Relaxed structures: NiAl on InGaAs2(110)

The contact is strained to fit the semiconductor's face, in one or more orientations, and the learned potential PET-MAD chose the terminations. DFT then relaxed each cell, with the semiconductor's middle held.

A periodic cell with two interfaces (Al31As24Ga12In10Ni30), relaxed in r2SCAN:
107
Lattice="0 5.9201 0 -8.3083 0 0 -2.7039 -2.8486 37.9992" pbc="T T T"
Ga -8.308 0 1.038
Ga -4.154 0 1.038
As -6.231 1.363 1.038
As -2.077 1.363 1.038
In -6.231 2.96 3.116
In -2.077 2.96 3.116
As -8.308 4.557 3.116
As -4.154 4.557 3.116
Ga -8.308 0 5.193
Ga -4.154 0 5.193
As -6.231 1.363 5.193
As -2.077 1.363 5.193
As -8.31 4.459 7.107
In -6.187 2.926 7.343
In -2.125 2.926 7.343
As -4.156 4.574 7.306
Ga -8.311 0.115 8.94
Ga -4.159 -0.157 9.509
As -6.247 1.327 9.463
As -2.069 1.324 9.463
As -8.314 3.935 10.512
Al -6.843 2.08 11.853
Al -1.481 2.08 11.852
Al -4.162 -0.889 11.952
As -4.164 2.139 12.045
Al -6.895 -0.79 12.108
Al -1.431 -0.792 12.106
Ni -8.318 0.755 13.335
Ni -8.317 3.473 13.315
Ni -5.527 0.629 13.441
Ni -2.796 0.631 13.44
Ni -5.552 3.577 13.404
Ni -2.772 3.575 13.402
Al -6.958 -0.855 14.819
Al -4.162 -0.86 14.843
Al -1.367 -0.856 14.819
Al -6.929 2.132 14.832
Al -1.397 2.133 14.833
Al -4.162 2.124 14.874
Ni -5.555 0.625 16.226
Ni -2.77 0.623 16.228
Ni -8.317 0.656 16.23
Ni -5.561 3.61 16.245
Ni -2.765 3.611 16.245
Ni -8.316 3.588 16.278
Al -6.938 -0.837 17.673
Al -4.162 -0.837 17.671
Al -1.388 -0.838 17.673
Al -6.928 2.117 17.677
Al -4.163 2.116 17.67
Al -1.396 2.118 17.679
Ni -8.315 0.642 19.097
Ni -5.551 0.639 19.091
Ni -2.776 0.637 19.093
Ni -8.316 3.6 19.107
Ni -5.542 3.6 19.086
Ni -2.784 3.603 19.092
Al -9.702 -0.84 20.51
Al -6.928 -0.842 20.514
Al -4.165 -0.842 20.518
Al -9.7 2.122 20.514
Al -6.928 2.121 20.518
Al -4.167 2.123 20.513
Ni -8.309 0.643 21.954
Ni -5.555 0.638 21.961
Ni -2.777 0.649 21.951
Ni -8.308 3.598 21.962
Ni -5.554 3.599 21.975
Ni -2.778 3.597 21.956
Al -9.694 -0.832 23.312
Al -9.683 2.118 23.348
Al -4.166 2.114 23.341
Al -6.931 -0.838 23.355
Al -4.171 -0.831 23.355
Al -6.951 2.118 23.386
Ni -2.756 3.61 24.728
Ni -2.75 0.639 24.755
Ni -5.582 0.661 24.809
Ni -5.574 3.577 24.809
Ni -8.312 0.574 24.892
Ni -8.323 3.683 24.888
Al -4.151 -0.871 26.142
Ga -4.128 2.134 26.103
As -6.822 -0.872 26.235
As -9.798 -0.843 26.193
Ga -9.722 2.16 26.186
Al -6.925 2.153 26.3
As -2.727 1.924 28.502
In -4.679 -0.082 28.607
In -9.024 0.126 28.721
As -6.806 1.588 28.738
As -8.932 -1.52 30.734
Ga -6.842 3.047 30.716
Ga -2.698 3.077 30.734
As -4.771 -1.517 30.772
In -8.935 0.111 32.807
In -4.781 0.111 32.807
As -6.858 1.709 32.807
As -2.704 1.709 32.807
As -8.935 -1.486 34.884
As -4.781 -1.486 34.884
Ga -6.858 3.071 34.884
Ga -2.704 3.071 34.884
In -8.935 0.111 36.961
In -4.781 0.111 36.961
As -6.858 1.709 36.961
As -2.704 1.709 36.961

A periodic cell with two interfaces (Al29As26Ga13In12Ni28), relaxed in r2SCAN:
108
Lattice="4.1541 5.9201 0 -4.1541 5.9201 0 -0.0307 3.0304 40.3043" pbc="T T T"
Ga 0 5.92 1.038
As -2.077 7.283 1.038
As 2.077 7.283 1.038
Ga 0 11.84 1.038
As 0 4.557 3.116
In -2.077 8.88 3.116
In 2.077 8.88 3.116
As 0 10.477 3.116
Ga 0 5.92 5.193
As -2.077 7.283 5.193
As 2.077 7.283 5.193
Ga 0 11.84 5.193
As 0.001 4.518 7.225
As 0.001 10.438 7.225
In -2.076 8.835 7.321
In 2.078 8.836 7.321
Ga -0.004 5.918 9.26
Ga -0.005 11.838 9.259
As -2.079 7.376 9.488
As 2.075 7.376 9.488
In -0.026 2.234 11.481
In -0.028 8.156 11.48
As -0.007 4.958 11.593
As -0.008 10.88 11.593
Ga -2.084 5.062 13.038
Ga 2.07 5.067 13.037
As -2.104 7.907 13.376
As 2.05 7.905 13.372
Al -0.012 2.015 15.098
Ni -2.084 6.301 15.108
Ni 2.071 6.306 15.11
Al -0.013 7.935 15.098
Ni -2.084 9.566 15.058
Ni 2.071 9.561 15.06
Al -0.008 4.965 15.177
Al -0.008 10.885 15.177
Ni -0.01 3.449 17.085
Al -2.087 4.962 17.132
Al 2.067 4.962 17.131
Ni -0.011 6.486 17.079
Al -2.088 7.932 17.07
Al 2.066 7.931 17.075
Ni -0.011 9.369 17.085
Ni -0.009 12.406 17.079
Al -0.012 2.008 19.086
Al -0.011 4.967 19.072
Ni -2.088 6.468 19.072
Ni 2.066 6.463 19.072
Al -0.01 7.928 19.087
Ni -2.088 9.386 19.07
Ni 2.066 9.39 19.071
Al -0.011 10.887 19.072
Ni -0.012 3.486 21.07
Al -2.088 4.967 21.052
Al 2.066 4.964 21.052
Ni -0.011 6.448 21.067
Al -2.088 7.929 21.079
Al 2.066 7.927 21.076
Ni -0.009 9.406 21.071
Ni -0.011 12.368 21.067
Al -0.011 4.969 23.038
Ni -2.088 6.435 23.045
Ni 2.066 6.43 23.041
Al -0.011 10.889 23.037
Al -0.01 2.007 23.07
Al -0.012 7.927 23.069
Ni -2.088 9.419 23.062
Ni 2.066 9.42 23.055
Al -2.088 4.986 25.049
Al -2.09 7.899 24.97
Al 2.064 7.899 24.962
Ni -0.01 3.574 25.062
Al 2.066 4.994 25.054
Ni -0.013 6.372 25.061
Ni -0.017 9.494 25.062
Ni -0.012 12.292 25.06
Al -0.018 7.925 26.903
Ni 2.052 9.237 26.916
Ni -2.101 9.251 26.92
Al -0.021 13.845 26.902
Al 0.005 4.994 27.108
Ni -2.098 6.631 27.069
Ni 2.055 6.676 27.09
Al -0.004 10.913 27.107
As 2.101 10.816 28.692
As -2.054 10.878 28.685
Ga -2.106 8.19 29.025
Al 2.05 8.18 29.038
As 0.018 7.761 30.737
As -0.076 13.682 30.738
In 2.045 5.947 31.135
In -2.11 5.997 31.062
Ga -0.053 2.967 32.977
Ga -0.005 8.886 32.977
As -2.106 10.206 33.106
As 2.048 10.275 33.077
In -2.108 5.99 35.112
In 2.046 5.99 35.112
As -0.031 7.588 35.112
As -0.031 13.508 35.112
Ga -0.031 3.03 37.189
Ga -0.031 8.95 37.189
As -2.108 10.313 37.189
As 2.046 10.313 37.189
In -2.108 5.99 39.266
In 2.046 5.99 39.266
As -0.031 7.588 39.266
As -0.031 13.508 39.266

A periodic cell with two interfaces (Al41As40Ga19In18Ni39), relaxed in r2SCAN:
157
Lattice="0 5.9201 0 -12.4624 0 0 1.7584 -0.1616 39.4871" pbc="T T T"
Ga -8.308 0 1.038
Ga -4.154 0 1.038
Ga 0 0 1.038
As -10.385 1.363 1.038
As -6.231 1.363 1.038
As -2.077 1.363 1.038
In -10.385 2.96 3.116
In -6.231 2.96 3.116
In -2.077 2.96 3.116
As -8.308 4.557 3.116
As -4.154 4.557 3.116
As 0 4.557 3.116
Ga -8.308 0 5.193
Ga -4.154 0 5.193
Ga 0 0 5.193
As -10.385 1.363 5.193
As -6.231 1.363 5.193
As -2.077 1.363 5.193
As -8.281 4.509 7.25
As -4.219 4.507 7.215
As 0.012 4.563 7.24
In -10.392 2.949 7.321
In -2.087 2.997 7.258
In -6.241 2.828 7.385
Ga -8.206 0.213 9.091
Ga -4.318 0.028 9.202
As -2.151 1.266 9.225
Ga -0.021 -0.014 9.318
As -10.356 1.347 9.441
As -6.24 1.517 9.681
As 0.036 4.255 11.119
As -4.211 4.639 11.346
In -2.194 2.76 11.355
In -10.146 2.711 11.719
As -8.931 5.069 12.161
As -2.834 0.222 12.73
In -6.393 4.897 12.993
Ga -0.394 5.178 13.301
As -6.43 1.797 13.378
As 0.023 1.902 13.412
Ni -8.329 3.219 13.832
Al -4.006 1.78 14.51
Al -10.156 1.855 14.543
Al -10.084 4.864 14.466
Al -3.897 4.874 14.639
Ni -5.75 3.412 15.124
Ni 0.397 3.507 15.144
Ni 0.497 0.3 15.208
Ni -5.807 0.309 15.264
Al -7.672 1.817 15.718
Al -1.408 1.868 15.754
Al -7.675 4.795 15.782
Al -1.46 4.846 15.858
Ni -3.288 3.28 16.328
Ni -9.56 0.368 16.413
Ni -9.529 3.352 16.356
Ni -3.319 0.436 16.485
Al -11.414 1.895 17.04
Al -5.2 1.871 17.057
Al -11.412 4.806 17.085
Al -5.176 4.798 17.09
Ni -7.092 0.387 17.655
Ni -0.818 0.417 17.676
Ni -7.073 3.312 17.664
Ni -0.837 3.324 17.67
Al -8.943 1.865 18.3
Al -2.698 1.877 18.347
Al -8.937 4.81 18.313
Al -2.699 4.815 18.332
Ni -10.803 0.387 18.942
Ni -4.569 0.387 18.967
Ni -10.791 3.336 18.953
Ni -4.571 3.333 18.963
Al -6.454 1.852 19.585
Al -0.214 1.862 19.6
Al -6.457 4.823 19.575
Al -0.217 4.822 19.589
Ni -8.325 0.38 20.188
Ni -2.078 0.379 20.244
Ni -8.325 3.337 20.201
Ni -2.08 3.345 20.232
Al -10.208 4.823 20.847
Al -10.207 1.854 20.855
Al -3.965 1.862 20.876
Al -3.967 4.821 20.864
Ni -5.855 0.375 21.49
Ni 0.38 0.373 21.521
Ni -5.87 3.347 21.465
Ni 0.374 3.338 21.502
Al -7.737 1.864 22.103
Al -1.487 1.859 22.141
Al -7.735 4.821 22.113
Al -1.49 4.813 22.148
Ni -9.617 3.347 22.746
Ni -9.622 0.367 22.764
Ni -3.369 0.369 22.803
Ni -3.375 3.358 22.789
Al -5.249 1.883 23.36
Al 0.984 1.869 23.408
Al -5.247 4.813 23.379
Al 0.984 4.778 23.401
Ni -7.1 0.41 24.005
Ni -7.155 3.334 24.034
Ni -0.847 0.347 24.066
Ni -0.899 3.336 24.093
Al -2.708 1.822 24.627
Al -9.014 1.853 24.603
Al -8.993 4.865 24.658
Al -2.758 4.859 24.694
Ni -10.926 0.283 25.305
Ni -4.667 0.499 25.348
Ni -4.585 3.267 25.317
Ni -10.816 3.378 25.398
Al -6.504 4.815 25.801
Al -6.597 1.877 25.916
Al -0.212 1.856 25.914
Al -0.305 4.759 25.967
Ni -8.379 3.447 26.542
Ni -2.237 3.276 26.569
Ga -10.166 1.709 27.026
As -4.245 4.863 27.116
As -4.148 1.978 27.243
Al -10.289 4.832 27.281
As -1.266 1.623 28.074
Ga -7.63 5.102 28.111
Ga -1.805 5.144 28.123
As -7.947 1.647 28.151
In -4.527 2.846 29.943
As -10.719 4.412 29.916
In -0.288 2.768 30.229
As -6.595 4.459 30.249
In -8.65 2.861 30.407
As -2.373 4.336 30.355
As -4.489 1.28 32.124
Ga -10.736 5.662 32.141
As -0.299 1.145 32.247
Ga -6.525 -0.104 32.271
Ga -2.439 -0.106 32.27
As -8.674 1.114 32.288
In -8.627 2.798 34.294
In -4.473 2.798 34.294
In -0.319 2.798 34.294
As -10.704 4.396 34.294
As -6.55 4.396 34.294
As -2.396 4.396 34.294
As -8.627 1.201 36.371
As -4.473 1.201 36.371
As -0.319 1.201 36.371
Ga -10.704 5.759 36.371
Ga -6.55 5.759 36.371
Ga -2.396 5.759 36.371
In -8.627 2.798 38.449
In -4.473 2.798 38.449
In -0.319 2.798 38.449
As -10.704 4.396 38.449
As -6.55 4.396 38.449
As -2.396 4.396 38.449

A periodic cell with two interfaces (Al60As49Ga24In24Ni57), relaxed in r2SCAN:
214
Lattice="8.3083 0 0 0 11.8402 0 1.0252 -3.6833 39.7972" pbc="T T T"
Ga 4.154 0 1.038
Ga 8.308 0 1.038
As 2.077 1.363 1.038
As 6.231 1.363 1.038
Ga 4.154 5.92 1.038
Ga 8.308 5.92 1.038
As 2.077 7.283 1.038
As 6.231 7.283 1.038
In 2.077 2.96 3.116
In 6.231 2.96 3.116
As 4.154 4.557 3.116
As 8.308 4.557 3.116
In 2.077 8.88 3.116
In 6.231 8.88 3.116
As 4.154 10.478 3.116
As 8.308 10.478 3.116
Ga 4.154 0 5.193
Ga 8.308 0 5.193
As 2.077 1.363 5.193
As 6.231 1.363 5.193
Ga 4.154 5.92 5.193
Ga 8.308 5.92 5.193
As 2.077 7.283 5.193
As 6.231 7.283 5.193
In 6.249 3.13 7.1
As 4.098 4.546 7.238
As 8.365 4.585 7.241
As 8.303 10.432 7.227
In 2.057 2.918 7.307
In 6.231 8.832 7.339
In 2.093 8.851 7.349
As 4.177 10.469 7.287
As 6.297 1.589 9.137
Ga 4.249 0.182 9.223
Ga 8.209 -0.015 9.252
As 2.039 1.305 9.38
Ga 4.125 5.818 9.358
Ga 8.302 5.855 9.367
As 2.071 7.216 9.438
As 6.199 7.172 9.405
As 7.383 10.486 11.227
As 5.114 -0.592 11.432
In 6.224 2.629 11.526
As 4.103 4.834 11.746
As 8.344 4.864 11.754
In 2.026 1.867 11.946
In 6.277 7.889 11.972
In 2.098 7.955 11.999
As 2.083 10.704 12.109
Ni 2.062 4.824 13.131
Ni 6.221 4.828 13.108
Ni 6.151 0.655 13.192
Ni 4.142 2.91 13.166
Ni 8.262 2.918 13.159
Ni 4.189 6.694 13.218
Ni 8.317 6.692 13.24
Ni 8.297 -1.081 13.291
Ni 4.135 -1.138 13.355
Al 8.297 0.894 14.545
Al 6.212 2.774 14.542
Al 6.234 -1.261 14.601
Al 2.066 -1.141 14.621
Al 4.113 0.877 14.565
Al 2.059 2.801 14.585
Al 4.139 4.788 14.623
Al 8.294 4.786 14.635
Al 2.083 6.793 14.597
Al 6.24 6.784 14.615
Al 4.157 8.681 14.572
Al 8.33 8.704 14.558
Ni 4.142 -1.154 15.983
Ni 8.326 -1.143 15.967
Ni 6.226 0.809 15.981
Ni 4.135 2.806 15.998
Ni 8.299 2.814 16.006
Ni 2.064 4.787 16.011
Ni 6.21 4.753 16.007
Ni 4.154 6.76 16.019
Ni 8.306 6.769 16.019
Ni 2.064 0.852 16.061
Ni 2.077 8.721 16.099
Ni 6.239 8.697 16.113
Al 6.221 2.786 17.447
Al 2.092 -1.134 17.485
Al 6.247 -1.133 17.472
Al 4.174 0.835 17.451
Al 8.306 0.838 17.451
Al 2.066 2.817 17.471
Al 4.132 4.77 17.469
Al 8.28 4.773 17.47
Al 2.057 6.746 17.479
Al 6.211 6.728 17.481
Al 4.154 8.721 17.482
Al 8.31 8.727 17.481
Ni 4.19 -1.134 18.877
Ni 8.336 -1.133 18.884
Ni 2.107 0.84 18.885
Ni 6.262 0.832 18.908
Ni 4.153 2.802 18.914
Ni 8.295 2.803 18.915
Ni 2.034 4.779 18.917
Ni 6.189 4.762 18.913
Ni 4.117 6.737 18.895
Ni 8.268 6.739 18.894
Ni 2.074 8.727 18.913
Ni 6.232 8.723 18.917
Al 2.128 -1.14 20.346
Al 6.279 -1.143 20.348
Al 4.204 0.826 20.344
Al 8.363 0.828 20.345
Al 6.17 6.746 20.348
Al 4.149 8.729 20.348
Al 8.305 8.728 20.35
Al 2.076 2.805 20.354
Al 6.229 2.8 20.358
Al 4.097 4.773 20.354
Al 8.25 4.774 20.354
Al 2.016 6.752 20.35
Ni 4.246 -1.13 21.812
Ni 8.402 -1.13 21.809
Ni 2.177 0.82 21.79
Ni 6.333 0.817 21.804
Ni 4.159 2.796 21.821
Ni 8.315 2.797 21.82
Ni 1.972 4.788 21.812
Ni 6.129 4.786 21.811
Ni 4.047 6.745 21.804
Ni 8.2 6.745 21.805
Ni 2.07 8.725 21.803
Ni 6.223 8.721 21.802
Al 2.199 -1.142 23.218
Al 6.353 -1.146 23.218
Al 4.288 0.823 23.227
Al 8.448 0.822 23.227
Al 2.084 2.799 23.212
Al 6.237 2.8 23.214
Al 4.024 4.78 23.219
Al 8.179 4.781 23.22
Al 1.936 6.754 23.222
Al 6.089 6.751 23.222
Al 4.142 8.725 23.214
Al 8.299 8.727 23.214
Ni 4.16 2.808 24.628
Ni 8.315 2.808 24.626
Ni 2.067 8.73 24.632
Ni 6.22 8.73 24.626
Ni 4.365 -1.127 24.708
Ni 8.523 -1.127 24.708
Ni 2.314 0.799 24.708
Ni 6.468 0.8 24.695
Ni 1.865 4.794 24.683
Ni 6.019 4.794 24.683
Ni 3.91 6.724 24.709
Ni 8.062 6.724 24.712
Al 2.084 2.798 26
Al 6.239 2.796 26
Al 4.142 8.715 26.007
Al 8.295 8.716 26.008
Al 2.262 -1.163 26.101
Al 6.416 -1.16 26.095
Al 4.368 0.833 26.099
Al 8.52 0.834 26.098
Al 3.965 4.76 26.09
Al 8.12 4.759 26.09
Al 1.859 6.752 26.099
Al 6.013 6.754 26.099
As 3.08 -2.257 28.274
As 7.231 -2.251 28.267
As 3.144 3.671 28.261
As 7.297 3.674 28.262
Ga 0.781 1.969 28.352
Ga 4.938 1.968 28.352
Ga 1.284 7.886 28.356
Ga 5.431 7.893 28.356
In 3.247 -0.725 30.421
In 7.402 -0.726 30.419
In 2.965 5.195 30.417
In 7.119 5.196 30.417
As 1.155 0.873 30.506
As 5.309 0.872 30.507
As 0.903 6.791 30.508
As 5.057 6.791 30.507
As 3.095 -2.314 32.508
As 7.249 -2.314 32.507
As 3.114 3.606 32.505
As 7.268 3.606 32.505
Ga 1.045 2.248 32.553
Ga 5.199 2.248 32.554
Ga 1.01 8.167 32.554
Ga 5.164 8.168 32.553
In 3.102 -0.723 34.604
In 7.256 -0.723 34.604
As 1.025 0.874 34.604
As 5.179 0.874 34.604
In 3.102 5.197 34.604
In 7.256 5.197 34.604
As 1.025 6.794 34.604
As 5.179 6.794 34.604
As 3.102 -2.321 36.682
As 7.256 -2.321 36.682
Ga 1.025 2.237 36.682
Ga 5.179 2.237 36.682
As 3.102 3.599 36.682
As 7.256 3.599 36.682
Ga 1.025 8.157 36.682
Ga 5.179 8.157 36.682
In 3.102 -0.723 38.759
In 7.256 -0.723 38.759
As 1.025 0.874 38.759
As 5.179 0.874 38.759
In 3.102 5.197 38.759
In 7.256 5.197 38.759
As 1.025 6.794 38.759
As 5.179 6.794 38.759
